Relaxed structures from a DFT study of an O vacancy holding one H in amorphous In-Ga-Zn oxide (In:Ga:Zn = 2:1:3)

They can include metastable forms and reference structures, such as a clean host or a free molecule. Learned potentials proposed many of the starting structures, and made any amorphous part.

A periodic cell (Ga12HIn24O89Zn36, charge +1), relaxed in r2SCAN:
162
Lattice="12.5601 0 0 0 12.5601 0 0 0 12.5601" pbc="T T T"
O 3.117 0.59 0.009
O 12.447 1.314 0.06
In 8.52 2.636 0.271
Zn 10.732 5.22 0.281
O 5.601 2.163 0.373
In 9.14 9.693 0.438
O 0.889 11.088 0.397
O 8.831 4.885 0.46
Ga 6.075 0.42 0.593
Zn 3.011 8.343 0.578
In 3.53 2.56 0.934
O 7.811 0.685 1.004
Zn 12.252 7.799 1.064
O 7.058 9.905 1.139
O 10.274 11.608 1.107
O 10.202 1.718 1.27
In 3.043 11.324 1.287
O 1.381 3.144 1.382
O 6.709 6.551 1.405
O 3.678 4.842 1.462
O 11.952 5.908 1.558
In 1.601 5.332 1.711
O 1.627 7.478 1.677
O 5.212 11.899 1.801
Zn 12.168 11.176 1.92
In 12.212 2.049 2.038
Ga 9.14 0.205 2.172
Ga 7.789 5.164 2.155
Zn 7.363 8.162 2.235
O 8.006 3.262 2.319
Zn 5.024 5.909 2.306
O 9.254 8.74 2.319
O 12.185 9.239 2.41
O 3.381 9.494 2.547
O 2.613 0.047 2.835
Ga 6.423 10.819 2.8
O 4.455 2.325 2.902
O 12.312 0.242 3.026
Zn 6.253 3.007 3.248
Zn 10.983 5.582 3.187
O 9.074 5.939 3.177
O 8.072 11.558 3.277
Zn 4.373 0.436 3.419
O 11.506 3.573 3.384
Ga 10.692 8.836 3.45
In 1.543 8.93 3.376
O 6.324 4.947 3.51
Zn 9.505 3.018 3.66
O 6.455 9.173 3.73
O 9.495 1.034 3.832
O 1.803 4.813 3.823
O 4.285 6.836 3.948
Zn 3.209 3.358 3.969
Zn 4.537 8.793 3.992
O 11.053 7.22 4.323
O 10.625 10.401 4.449
O 5.62 11.944 4.388
Zn 10.912 12.339 4.353
O 0.944 10.528 4.478
In 1.386 12.546 4.536
Zn 8.743 10.265 4.709
O 1.886 2.141 4.901
In 0.397 3.621 4.946
Zn 2.635 6.213 4.88
In 7.481 0.338 4.978
O 7.033 2.39 4.954
In 8.842 6.438 5.153
O 1.648 7.854 5.185
O 9.514 4.179 5.301
In 5.431 5.642 5.334
O 4.223 3.955 5.495
Zn 12.393 7.354 5.705
O 8.812 8.55 5.67
O 12.066 12.391 5.908
O 4.643 9.341 5.958
Zn 12.371 10.395 6.033
O 2.892 12.259 5.995
O 6.919 6.805 6.073
O 7.569 11.058 6.103
Zn 4.703 11.484 6.096
Zn 8.434 2.819 6.249
O 0.013 5.402 6.179
Zn 3.28 1.658 6.347
In 6.761 8.954 6.269
Zn 5.708 2.985 6.396
O 8.92 0.931 6.546
O 11.964 2.71 6.593
O 5.208 1.218 6.688
Zn 10.835 1.035 6.771
O 3.238 6.392 6.819
O 11.702 8.735 6.9
In 10.741 4.447 7.079
In 2.987 8.508 7.082
O 9.552 6.227 7.174
Zn 9.885 8.226 7.298
O 6.048 4.584 7.446
O 1.58 10.001 7.509
Zn 8.336 11.854 7.677
In 1.317 5.492 7.839
O 8.864 3.569 7.999
O 2.487 1.541 8.081
Zn 4.282 5.18 8.122
O 4.634 11.563 8.142
In 2.388 11.902 8.09
In 7.834 5.468 8.304
O 7.07 9.409 8.297
In 0.47 2.143 8.417
O 10.068 11.337 8.449
Zn 5.656 0.696 8.485
O 2.645 4.165 8.527
Zn 0.28 8.936 8.504
O 0.433 12.542 8.643
O 10.823 1.525 8.815
O 12.059 4.404 8.802
O 1.153 7.225 8.888
Zn 5.348 10.019 8.976
O 7.538 0.408 9.065
O 3.764 8.796 9.067
O 9.406 8.38 9.204
Ga 11.349 12.366 9.311
In 8.837 2.076 9.5
H 4.352 5.896 9.571
O 6.849 6.731 9.641
Zn 3.129 2.666 9.683
Ga 9.998 10.045 9.722
Ga 7.571 8.455 9.907
O 11.774 9.604 9.923
O 4.935 1.764 9.964
O 9.205 5.419 10.062
Zn 4.787 7.403 10.127
Ga 10.956 4.913 10.197
O 2.675 11.678 10.249
O 1.259 2.092 10.393
Zn 2.941 9.736 10.601
O 5.945 9.039 10.667
Zn 4.242 0.152 10.93
In 1.317 6.875 10.927
Zn 10.248 7.618 10.936
Zn 7.845 12.197 10.876
O 7.556 2.921 10.966
O 8.816 10.519 11.045
O 11.667 6.395 11.125
O 11.7 11.883 11.095
Ga 5.646 3.044 11.248
O 9.356 0.952 11.271
In 1.27 0.182 11.465
O 3.624 3.389 11.515
O 1.363 8.876 11.473
O 11.142 3.727 11.624
In 7.593 5.899 11.591
O 3.459 7.111 11.644
O 5.998 11.992 11.575
O 5.825 4.859 11.676
O 8.448 7.879 11.676
Ga 12.444 10.009 11.651
In 0.627 3.322 11.881
Zn 3.905 5.27 12.026
O 1.472 5.197 12.09
Zn 5.768 10.036 12.279
Ga 10.761 0.464 12.367
O 11.118 8.914 12.432
O 3.81 9.988 12.402

A periodic cell (Ga12HIn24O89Zn36, charge +1), relaxed in HSE06:
162
Lattice="12.5601 0 0 0 12.5601 0 0 0 12.5601" pbc="T T T"
O 3.111 0.588 0.033
O 12.446 1.311 0.076
In 8.531 2.642 0.282
Zn 10.737 5.226 0.271
O 5.583 2.149 0.375
In 9.141 9.691 0.435
O 0.894 11.083 0.396
O 8.83 4.888 0.457
Ga 6.084 0.418 0.59
Zn 2.995 8.344 0.576
In 3.529 2.57 0.934
O 7.813 0.7 1.003
Zn 12.247 7.793 1.07
O 7.066 9.915 1.127
O 10.275 11.617 1.107
O 10.207 1.725 1.262
In 3.056 11.317 1.297
O 1.379 3.138 1.383
O 6.714 6.553 1.418
O 3.664 4.846 1.459
O 11.947 5.902 1.568
In 1.595 5.329 1.714
O 1.62 7.468 1.677
O 5.224 11.901 1.803
Zn 12.172 11.175 1.917
In 12.212 2.047 2.042
Ga 9.143 0.211 2.162
Ga 7.796 5.167 2.151
Zn 7.36 8.176 2.222
O 8.021 3.265 2.314
Zn 5.024 5.905 2.293
O 9.261 8.725 2.299
O 12.185 9.233 2.41
O 3.362 9.486 2.544
Ga 6.434 10.829 2.793
O 2.627 0.006 2.856
O 4.447 2.334 2.897
O 12.331 0.248 3.018
Zn 6.267 2.991 3.241
Zn 10.986 5.578 3.195
O 9.073 5.907 3.202
O 8.071 11.57 3.272
Zn 4.382 0.445 3.41
O 11.53 3.559 3.395
Ga 10.688 8.836 3.441
In 1.534 8.929 3.368
O 6.321 4.925 3.474
Zn 9.522 3.015 3.658
O 6.446 9.193 3.714
O 9.508 1.027 3.815
O 1.791 4.817 3.826
O 4.293 6.836 3.944
Zn 3.207 3.367 3.975
Zn 4.536 8.793 3.987
O 11.043 7.225 4.324
Zn 10.929 12.326 4.337
O 10.611 10.401 4.416
O 5.631 11.973 4.4
O 0.941 10.525 4.467
In 1.389 12.533 4.536
Zn 8.747 10.273 4.721
O 1.89 2.141 4.904
Zn 2.65 6.213 4.888
In 7.503 0.332 4.961
O 7.027 2.37 4.962
In 0.406 3.618 4.958
In 8.862 6.457 5.155
O 1.646 7.855 5.155
O 9.538 4.16 5.315
In 5.476 5.647 5.277
O 4.221 4.027 5.475
Zn 12.402 7.345 5.695
O 8.819 8.557 5.681
O 12.073 12.387 5.89
O 6.923 6.841 5.976
O 4.643 9.348 5.957
O 2.862 12.248 6.021
Zn 12.419 10.396 6.058
O 7.573 11.066 6.107
Zn 4.691 11.511 6.1
Zn 8.447 2.806 6.244
O 0.026 5.392 6.196
In 6.763 8.959 6.252
Zn 3.233 1.647 6.377
Zn 5.678 3.007 6.361
O 8.949 0.921 6.511
O 11.986 2.715 6.611
O 5.152 1.266 6.718
Zn 10.865 1.033 6.777
O 3.181 6.429 6.846
O 11.713 8.723 6.9
In 10.748 4.439 7.08
In 2.992 8.533 7.072
O 9.54 6.209 7.17
Zn 9.893 8.219 7.3
O 6.077 4.618 7.397
O 1.574 9.994 7.521
Zn 8.362 11.894 7.663
In 1.324 5.492 7.855
O 8.869 3.544 8.004
O 2.455 1.541 8.111
Zn 4.296 5.21 8.078
In 2.374 11.905 8.11
O 4.623 11.574 8.154
In 7.855 5.43 8.314
O 7.037 9.352 8.277
In 0.453 2.131 8.441
Zn 5.643 0.713 8.491
O 2.673 4.179 8.508
Zn 0.273 8.908 8.517
O 10.06 11.346 8.474
O 0.408 12.536 8.6
O 10.823 1.52 8.824
O 12.051 4.401 8.802
O 1.101 7.186 8.936
Zn 5.34 10.006 8.952
O 7.54 0.429 9.057
O 3.736 8.817 9.067
O 9.398 8.392 9.204
Ga 11.351 12.364 9.324
In 8.845 2.077 9.517
H 4.389 5.899 9.558
O 6.878 6.69 9.632
Zn 3.118 2.686 9.688
Ga 9.987 10.049 9.733
Ga 7.557 8.416 9.884
O 11.764 9.616 9.926
O 4.926 1.773 9.981
O 9.211 5.378 10.062
Zn 4.747 7.421 10.127
Ga 10.967 4.906 10.203
O 2.653 11.694 10.262
O 1.244 2.086 10.411
Zn 2.92 9.751 10.614
O 5.944 9.021 10.652
Zn 4.232 0.166 10.948
Zn 10.244 7.63 10.935
Zn 7.85 12.203 10.867
O 7.562 2.896 10.99
In 1.305 6.868 10.956
O 11.643 6.39 11.147
O 8.828 10.531 11.065
O 11.723 11.894 11.099
O 9.371 0.946 11.265
Ga 5.648 3.036 11.261
In 1.274 0.187 11.504
O 3.618 3.39 11.53
O 1.347 8.87 11.477
O 11.16 3.726 11.627
In 7.606 5.883 11.575
O 3.436 7.102 11.647
O 5.998 11.996 11.575
O 5.84 4.849 11.673
O 8.439 7.866 11.66
Ga 12.438 10.012 11.651
In 0.628 3.316 11.895
Zn 3.921 5.269 12.027
O 1.442 5.193 12.103
Zn 5.774 10.035 12.258
Ga 10.764 0.465 12.368
O 11.113 8.921 12.432
O 3.811 9.99 12.409

A periodic cell (Ga12HIn24O89Zn36, charge +1), relaxed in r2SCAN:
162
Lattice="12.5601 0 0 0 12.5601 0 0 0 12.5601" pbc="T T T"
O 12.471 1.358 0.045
O 3.118 0.55 0.063
In 8.429 2.602 0.285
O 0.932 11.032 0.286
O 5.611 2.172 0.377
Zn 10.709 5.035 0.393
In 9.196 9.675 0.383
O 8.816 4.838 0.5
Zn 2.927 8.274 0.479
Ga 6.053 0.423 0.612
O 7.784 0.669 1.036
In 3.526 2.52 1.004
Zn 12.307 7.776 1.015
O 10.295 11.612 1.021
O 7.101 9.89 1.127
O 10.192 1.712 1.225
In 3.059 11.27 1.346
O 1.393 3.136 1.419
O 6.749 6.529 1.423
O 11.906 5.912 1.526
O 3.699 4.86 1.573
In 1.589 5.339 1.747
O 1.655 7.479 1.713
Zn 12.188 11.195 1.788
O 5.224 11.88 1.832
In 12.197 2.046 2.033
Ga 9.169 0.178 2.123
Ga 7.823 5.163 2.228
Zn 7.428 8.151 2.247
O 9.322 8.745 2.269
O 12.264 9.305 2.316
O 7.992 3.264 2.351
Zn 5.061 5.926 2.41
O 3.367 9.525 2.649
Ga 6.445 10.787 2.779
O 4.444 2.307 2.925
O 2.635 12.543 2.917
O 12.329 0.2 2.974
Zn 10.961 5.641 3.221
O 8.103 11.506 3.239
Zn 6.232 3.038 3.28
O 11.445 3.586 3.337
O 9.055 6.035 3.264
Ga 10.793 8.811 3.368
In 1.535 8.907 3.443
Zn 4.4 0.426 3.466
O 6.383 4.99 3.626
Zn 9.481 2.978 3.702
O 6.457 9.165 3.718
O 9.515 0.99 3.804
O 1.757 4.796 3.837
Zn 3.143 3.323 3.953
O 4.295 6.844 4.005
Zn 4.521 8.818 4.085
O 11.422 7.279 4.151
Zn 10.923 12.281 4.28
O 10.633 10.345 4.412
O 5.62 11.95 4.48
Zn 8.739 10.099 4.598
O 0.971 10.485 4.609
In 1.351 12.519 4.587
O 1.771 2.116 4.812
Zn 2.644 6.177 4.834
In 7.59 0.271 4.934
O 6.954 2.223 4.877
In 0.312 3.6 4.929
O 9.433 4.16 5.29
In 8.482 6.235 5.253
O 1.748 7.806 5.283
O 4.161 3.894 5.488
In 5.346 5.615 5.481
O 8.768 8.405 5.577
Zn 12.457 7.308 5.769
O 11.965 12.358 5.904
O 4.593 9.403 6.027
Zn 12.159 10.352 5.955
O 7.703 11.008 6.058
Zn 4.616 11.637 6.142
O 0.025 5.354 6.195
O 6.7 6.942 6.209
O 2.758 12.466 6.204
Zn 5.661 2.882 6.265
Zn 8.236 2.945 6.336
In 6.733 9.035 6.275
Zn 3.019 1.914 6.486
O 11.79 2.691 6.502
O 8.798 1.014 6.6
Zn 10.709 1.044 6.694
O 6.816 4.383 6.764
O 4.871 1.352 6.91
O 3.478 6.235 6.882
O 11.636 8.703 6.868
In 10.692 4.456 7.037
O 9.45 6.186 7.19
Zn 9.815 8.159 7.219
In 2.987 8.352 7.164
O 1.631 9.875 7.6
Zn 8.349 11.823 7.683
O 2.076 3.084 7.754
In 1.408 5.212 7.812
In 2.405 11.681 8.128
O 9.013 3.558 8.155
O 4.63 11.566 8.18
O 7.159 9.488 8.309
Zn 4.246 5.321 8.413
In 7.826 5.371 8.412
O 10.142 11.319 8.373
O 0.627 0.156 8.532
In 0.251 2.267 8.451
O 1.296 7.2 8.519
Zn 0.234 8.797 8.452
Zn 5.624 0.748 8.554
O 10.842 1.415 8.799
O 12.036 4.338 8.768
H 5.45 4.517 8.927
Zn 5.405 10.019 8.962
O 7.491 0.362 9.071
O 3.897 8.688 9.12
O 9.483 8.385 9.184
Ga 11.534 12.272 9.171
In 8.852 1.999 9.501
O 2.646 5.059 9.518
O 6.808 6.776 9.67
Ga 10.082 10.051 9.678
Zn 3.047 3.042 9.752
O 11.918 9.805 9.812
Ga 7.666 8.505 9.903
O 4.758 1.849 9.96
Ga 10.999 4.958 10.176
O 9.228 5.51 10.162
O 1.336 2.127 10.349
Zn 4.997 7.497 10.326
O 2.688 11.652 10.265
In 1.54 6.692 10.617
Zn 3.003 9.699 10.596
O 11.867 6.499 10.719
O 6.075 9.15 10.693
O 7.506 2.895 10.941
Zn 10.289 7.519 10.901
Zn 7.826 12.146 10.877
Zn 4.212 0.209 10.952
O 8.867 10.503 10.988
O 11.772 11.999 11.005
Ga 5.614 3.066 11.245
O 9.295 0.95 11.292
O 1.449 8.709 11.368
In 1.283 0.202 11.469
O 11.241 3.782 11.598
O 3.605 7.061 11.587
Ga 0.012 9.898 11.575
O 5.968 12.018 11.583
O 3.586 3.401 11.656
O 5.814 4.889 11.663
In 7.591 5.932 11.686
O 8.506 7.876 11.674
In 0.739 3.367 11.89
O 1.459 5.284 12.176
Zn 3.917 5.26 12.168
Ga 10.784 0.502 12.282
O 11.183 8.873 12.328
Zn 5.765 10.066 12.327
O 3.815 9.925 12.436

A periodic cell (Ga12HIn24O89Zn36, charge +1), relaxed in HSE06:
162
Lattice="12.5601 0 0 0 12.5601 0 0 0 12.5601" pbc="T T T"
O 3.104 0.534 0.083
O 12.493 1.319 0.08
In 8.584 2.643 0.24
Zn 10.793 5.245 0.24
O 0.925 11.01 0.307
O 5.573 2.163 0.422
In 9.212 9.693 0.382
O 8.867 4.889 0.452
Zn 2.967 8.282 0.521
Ga 6.088 0.441 0.616
O 7.83 0.69 0.971
In 3.492 2.52 1.005
Zn 12.337 7.765 1.032
O 10.31 11.605 1.035
O 7.124 9.884 1.066
O 10.238 1.684 1.237
In 3.082 11.262 1.348
O 1.379 3.121 1.422
O 6.74 6.529 1.38
O 3.667 4.861 1.553
O 11.947 5.911 1.597
O 1.678 7.466 1.718
In 1.582 5.326 1.768
Zn 12.189 11.151 1.82
O 5.271 11.885 1.846
Ga 9.175 0.201 2.101
In 12.219 2.023 2.061
Ga 7.833 5.148 2.147
Zn 7.445 8.125 2.2
O 8.062 3.251 2.283
Zn 5.048 5.924 2.343
O 9.319 8.75 2.253
O 12.265 9.243 2.382
O 3.392 9.494 2.618
Ga 6.509 10.749 2.679
O 4.413 2.307 2.917
O 2.649 12.485 2.937
O 12.36 0.184 2.984
Zn 6.27 2.953 3.148
Zn 10.944 5.591 3.203
O 9.033 6.019 3.204
O 8.09 11.539 3.217
Zn 4.407 0.422 3.447
O 11.487 3.547 3.369
O 6.358 4.891 3.446
Ga 10.761 8.78 3.387
In 1.576 8.912 3.441
Zn 9.509 2.991 3.682
O 6.483 9.18 3.665
O 9.511 0.994 3.787
O 1.764 4.807 3.858
Zn 3.164 3.347 3.977
O 4.355 6.8 4.005
Zn 4.568 8.777 4.054
O 11.175 7.224 4.284
Zn 10.931 12.309 4.267
O 10.638 10.36 4.366
Zn 8.753 10.176 4.621
O 1.005 10.485 4.615
O 5.605 12.053 4.565
In 1.365 12.514 4.599
O 1.791 2.126 4.833
O 6.929 2.236 4.837
In 7.587 0.292 4.911
Zn 2.732 6.126 4.927
In 0.341 3.62 4.958
In 8.729 6.38 5.204
O 1.739 7.783 5.217
O 9.477 4.2 5.269
In 5.575 5.561 5.295
O 4.173 4.039 5.484
O 8.817 8.499 5.623
Zn 12.463 7.292 5.729
Zn 12.135 10.357 5.9
O 11.96 12.365 5.89
O 4.655 9.232 6.002
O 6.843 6.911 6.074
O 7.698 11.04 6.061
Zn 5.606 2.886 6.191
O 0.014 5.353 6.229
Zn 4.659 11.987 6.227
Zn 8.24 2.977 6.275
In 6.762 9.015 6.252
O 2.704 12.501 6.269
O 8.814 1.034 6.546
O 11.82 2.711 6.526
Zn 2.92 1.931 6.554
Zn 10.731 1.079 6.69
O 6.807 4.347 6.735
O 11.679 8.719 6.85
O 4.813 1.417 6.973
In 10.696 4.454 7.044
O 3.192 6.264 6.962
In 3.05 8.392 7.085
O 9.493 6.209 7.194
Zn 9.869 8.192 7.263
O 1.684 9.82 7.65
Zn 8.392 11.889 7.652
O 2.032 3.129 7.799
In 1.337 5.263 7.896
O 9.007 3.542 8.11
O 4.622 11.596 8.198
In 2.387 11.659 8.155
Zn 4.176 5.286 8.297
In 7.803 5.376 8.32
O 7.129 9.43 8.273
O 10.151 11.331 8.393
O 0.628 0.169 8.534
In 0.239 2.288 8.492
Zn 0.235 8.803 8.462
Zn 5.631 0.79 8.611
O 10.841 1.426 8.788
O 11.963 4.341 8.822
H 5.41 4.516 8.805
O 0.935 7.078 8.809
Zn 5.382 9.995 8.905
O 7.515 0.395 9.061
O 3.863 8.666 9.105
O 9.48 8.417 9.207
Ga 11.537 12.297 9.178
In 8.86 2.027 9.496
O 2.658 5.076 9.546
O 6.775 6.757 9.606
Ga 10.075 10.085 9.712
Zn 3.02 3.084 9.818
Ga 7.628 8.464 9.861
O 11.898 9.782 9.851
O 4.757 1.846 10.005
O 9.106 5.423 10.081
Ga 10.857 4.864 10.204
Zn 4.975 7.489 10.301
O 2.673 11.635 10.279
O 1.313 2.133 10.388
O 6.054 9.149 10.645
Zn 2.982 9.668 10.608
In 1.58 6.647 10.724
Zn 10.251 7.58 10.916
Zn 7.855 12.203 10.894
Zn 4.201 0.203 10.98
O 7.517 2.832 10.98
O 8.9 10.559 11.03
O 11.803 12.007 10.998
O 11.58 6.298 11.151
O 9.362 0.974 11.27
Ga 5.63 3.039 11.289
O 1.439 8.677 11.417
In 1.289 0.188 11.489
O 11.121 3.66 11.613
O 5.845 4.869 11.629
In 7.604 5.911 11.626
O 3.617 7.051 11.62
O 8.447 7.884 11.631
Ga 0.016 9.882 11.595
O 5.982 12.042 11.588
O 3.617 3.4 11.681
In 0.621 3.331 11.918
O 1.386 5.223 12.195
Zn 3.971 5.247 12.171
Ga 10.813 0.479 12.29
Zn 5.78 10.086 12.263
O 11.183 8.885 12.362
O 3.827 9.937 12.434

A periodic cell (Ga12HIn24O89Zn36, charge +1), relaxed in r2SCAN:
162
Lattice="12.5601 0 0 0 12.5601 0 0 0 12.5601" pbc="T T T"
O 3.16 0.614 0.032
O 12.527 1.368 0.182
In 8.646 2.669 0.334
Zn 10.768 5.275 0.341
O 0.943 11.092 0.357
O 5.63 2.234 0.483
O 8.873 4.928 0.522
Zn 2.956 8.335 0.462
In 9.181 9.782 0.458
Ga 6.108 0.473 0.672
O 7.856 0.72 1.027
In 3.521 2.56 0.982
Zn 12.321 7.875 1.104
O 10.278 11.65 1.105
O 7.09 9.911 1.178
O 1.429 3.24 1.345
In 3.08 11.294 1.286
O 10.286 1.754 1.379
O 6.709 6.518 1.392
O 3.695 4.9 1.458
O 11.977 5.997 1.578
O 1.687 7.526 1.687
In 1.593 5.388 1.757
Zn 12.174 11.182 1.836
O 5.234 11.903 1.819
Ga 9.165 0.257 2.231
Ga 7.779 5.184 2.232
Zn 7.423 8.153 2.241
In 12.421 2.079 2.289
O 7.976 3.313 2.34
O 9.308 8.782 2.287
Zn 5.013 5.939 2.397
O 12.264 9.308 2.468
O 3.412 9.531 2.608
Ga 6.443 10.822 2.848
O 2.595 12.54 2.828
O 4.388 2.325 2.94
O 12.259 0.132 3.001
Zn 10.959 5.661 3.226
O 9.026 6.098 3.179
Zn 6.194 3.044 3.269
O 8.077 11.593 3.328
Zn 4.333 0.416 3.442
O 11.43 3.71 3.387
Ga 10.718 8.873 3.443
In 1.592 9.015 3.473
O 6.275 4.981 3.632
Zn 9.52 3.06 3.684
O 6.483 9.146 3.744
O 9.47 1.089 3.893
Zn 2.98 3.244 3.946
O 1.776 4.872 3.858
O 4.289 6.835 4.021
Zn 4.552 8.811 4.044
O 1.295 2.159 4.119
O 11.12 7.297 4.301
Zn 10.873 12.394 4.349
O 5.586 11.905 4.394
In 1.348 0.025 4.533
O 10.634 10.418 4.479
Zn 8.747 10.284 4.742
O 1.086 10.547 4.717
O 7.039 2.435 4.911
Zn 2.591 6.267 4.857
In 7.399 0.354 5.105
In 0.278 3.728 5.082
In 8.707 6.405 5.188
O 9.37 4.292 5.307
O 1.679 7.893 5.298
O 4.122 3.599 5.538
In 5.278 5.557 5.496
O 8.755 8.516 5.641
Zn 12.367 7.441 5.764
O 12.022 12.441 5.9
O 2.921 0.23 5.986
O 4.637 9.333 5.991
Zn 12.187 10.467 5.977
O 12.412 5.558 6.246
O 6.845 6.711 6.246
O 7.623 11.032 6.165
Zn 4.72 11.804 6.174
Zn 8.426 2.845 6.253
In 6.726 8.947 6.251
Zn 5.709 2.769 6.381
Zn 3.054 2.171 6.517
O 11.592 2.778 6.523
O 8.877 0.972 6.609
O 5.841 0.924 6.72
Zn 10.775 1.055 6.777
O 3.414 6.275 6.781
O 1.559 3.484 6.873
O 11.662 8.844 6.936
In 10.638 4.552 7.119
In 3.023 8.479 7.117
O 9.457 6.298 7.233
Zn 9.842 8.264 7.285
O 5.869 4.466 7.475
O 1.755 10.065 7.684
Zn 8.376 11.911 7.713
In 1.379 5.383 7.763
O 8.736 3.63 8.031
In 2.432 12.043 8.099
Zn 4.058 4.827 8.171
In 7.683 5.524 8.238
O 4.607 11.604 8.189
O 2.791 1.611 8.316
In 0.44 2.327 8.346
O 7.05 9.321 8.283
O 10.171 11.426 8.446
O 0.472 0.195 8.512
Zn 0.332 9.014 8.459
Zn 5.776 0.659 8.603
O 1.24 7.226 8.719
O 12.032 4.447 8.838
O 10.828 1.632 8.877
Zn 5.378 10.044 8.921
O 3.85 8.748 9.095
O 7.654 0.394 9.197
O 9.427 8.474 9.217
Ga 11.431 12.501 9.309
In 8.854 2.139 9.544
O 6.712 6.743 9.716
Ga 10.061 10.142 9.713
Zn 3.21 2.747 9.778
Ga 7.61 8.491 9.911
O 11.822 9.61 9.935
O 5.04 1.709 10.052
O 9.135 5.468 10.053
Ga 10.898 4.971 10.201
Zn 4.898 7.597 10.286
O 2.658 11.722 10.279
O 1.247 2.228 10.386
H 5.717 5.246 10.533
Zn 2.937 9.788 10.522
O 6.05 9.191 10.691
In 1.29 6.865 10.777
Zn 10.347 7.769 10.946
Zn 4.271 0.11 10.959
Zn 7.938 12.27 11.019
O 7.582 2.977 11.066
O 11.68 6.447 11.066
O 8.916 10.595 11.075
O 11.792 11.988 11.076
Ga 5.706 2.937 11.309
O 9.434 1.071 11.364
O 5.831 4.941 11.45
O 1.418 8.839 11.435
In 1.306 0.283 11.498
O 3.735 3.388 11.546
O 3.514 7.061 11.516
Ga 12.525 10.039 11.631
O 11.078 3.801 11.652
In 7.74 5.968 11.661
O 8.501 7.939 11.662
O 6.046 12.05 11.651
In 0.542 3.364 11.926
O 1.497 5.242 12.046
Zn 3.672 5.245 12.06
Zn 5.8 10.113 12.337
Ga 10.841 0.549 12.449
O 3.832 9.961 12.376
O 11.193 8.978 12.459

A periodic cell (Ga12HIn24O89Zn36, charge +1), relaxed in HSE06:
162
Lattice="12.5601 0 0 0 12.5601 0 0 0 12.5601" pbc="T T T"
O 3.152 0.614 0.053
O 12.528 1.373 0.197
In 8.636 2.671 0.341
Zn 10.773 5.278 0.328
O 0.945 11.089 0.35
O 5.623 2.22 0.477
O 8.872 4.936 0.508
Zn 2.947 8.33 0.458
In 9.194 9.797 0.463
Ga 6.112 0.468 0.666
O 7.853 0.732 1.026
In 3.527 2.565 0.979
Zn 12.327 7.874 1.115
O 10.276 11.668 1.107
O 7.108 9.933 1.166
O 1.434 3.239 1.349
In 3.09 11.285 1.296
O 10.28 1.773 1.363
O 6.701 6.527 1.437
O 3.684 4.905 1.471
O 11.979 5.991 1.575
O 1.687 7.518 1.693
In 1.59 5.388 1.763
Zn 12.179 11.195 1.83
O 5.241 11.905 1.819
Ga 9.162 0.272 2.224
Ga 7.785 5.2 2.226
Zn 7.416 8.177 2.225
In 12.428 2.085 2.296
O 7.976 3.334 2.325
O 9.313 8.785 2.273
Zn 5.018 5.928 2.414
O 12.269 9.318 2.465
O 3.396 9.525 2.622
Ga 6.447 10.837 2.847
O 2.597 12.501 2.845
O 4.382 2.331 2.928
O 12.271 0.146 2.993
Zn 10.974 5.664 3.229
O 9.037 6.077 3.195
Zn 6.203 3.046 3.269
O 8.068 11.615 3.335
Zn 4.331 0.423 3.429
O 11.448 3.704 3.392
Ga 10.72 8.879 3.431
In 1.584 9.027 3.478
Zn 9.529 3.064 3.669
O 6.276 4.97 3.653
O 6.475 9.168 3.726
O 9.489 1.096 3.868
Zn 2.976 3.253 3.939
O 1.763 4.875 3.859
O 4.292 6.818 4.038
Zn 4.555 8.798 4.048
O 1.298 2.156 4.132
O 11.142 7.313 4.279
Zn 10.878 12.394 4.333
O 5.579 11.924 4.404
In 1.344 0.02 4.536
O 10.612 10.416 4.465
Zn 8.729 10.275 4.74
O 1.067 10.552 4.711
O 7.041 2.405 4.902
Zn 2.585 6.272 4.859
In 7.39 0.338 5.112
In 0.28 3.719 5.09
In 8.689 6.387 5.185
O 9.368 4.284 5.308
O 1.68 7.905 5.286
O 4.104 3.595 5.543
In 5.277 5.554 5.495
O 8.744 8.497 5.634
Zn 12.372 7.438 5.752
O 12.015 12.44 5.885
O 2.897 0.233 6.002
O 4.652 9.268 6
Zn 12.16 10.466 5.957
Zn 8.441 2.821 6.238
O 12.407 5.552 6.241
O 6.845 6.703 6.226
O 7.621 11.023 6.174
Zn 4.711 11.878 6.19
Zn 5.704 2.773 6.35
In 6.729 8.93 6.258
Zn 3.023 2.175 6.534
O 11.59 2.787 6.524
O 8.898 0.95 6.57
O 5.854 0.94 6.741
Zn 10.796 1.058 6.788
O 3.377 6.279 6.793
O 1.538 3.488 6.895
O 11.662 8.839 6.933
In 10.633 4.545 7.11
In 3.032 8.48 7.12
O 9.445 6.279 7.221
Zn 9.841 8.248 7.277
O 5.877 4.477 7.442
O 1.775 10.054 7.712
Zn 8.396 11.932 7.705
In 1.361 5.387 7.758
O 8.724 3.61 8.022
In 2.419 12.046 8.116
Zn 4.068 4.844 8.168
In 7.681 5.5 8.211
O 4.6 11.608 8.201
O 2.777 1.603 8.33
O 7.037 9.285 8.279
In 0.44 2.334 8.363
O 0.456 0.211 8.49
Zn 0.33 9.004 8.457
O 10.173 11.442 8.472
Zn 5.776 0.662 8.62
O 1.216 7.2 8.744
O 12.029 4.446 8.821
O 10.822 1.641 8.883
Zn 5.374 10.027 8.9
O 3.846 8.746 9.101
O 7.665 0.41 9.194
O 9.427 8.49 9.21
Ga 11.434 12.519 9.323
In 8.856 2.149 9.553
O 6.726 6.709 9.694
Ga 10.062 10.149 9.719
Zn 3.2 2.754 9.786
Ga 7.609 8.46 9.9
O 11.822 9.622 9.94
O 9.155 5.427 10.023
O 5.034 1.718 10.064
Ga 10.922 4.971 10.195
Zn 4.895 7.598 10.288
O 2.641 11.731 10.293
O 1.24 2.224 10.403
H 5.722 5.255 10.544
Zn 2.928 9.793 10.528
O 6.06 9.17 10.687
In 1.293 6.858 10.787
Zn 10.357 7.785 10.943
Zn 4.257 0.124 10.975
Zn 7.948 12.272 11.01
O 7.585 2.976 11.077
O 11.678 6.451 11.062
O 8.933 10.597 11.091
O 11.803 12.009 11.081
Ga 5.706 2.941 11.316
O 9.437 1.08 11.362
O 1.412 8.829 11.437
In 1.304 0.284 11.526
O 5.852 4.942 11.451
O 3.51 7.056 11.515
O 3.742 3.392 11.563
O 11.112 3.812 11.645
In 7.781 5.928 11.601
O 8.502 7.905 11.635
Ga 12.527 10.036 11.632
O 6.046 12.052 11.647
In 0.556 3.361 11.939
O 1.491 5.243 12.053
Zn 3.668 5.247 12.078
Zn 5.809 10.113 12.32
O 3.833 9.963 12.39
Ga 10.84 0.568 12.451
O 11.194 8.985 12.461
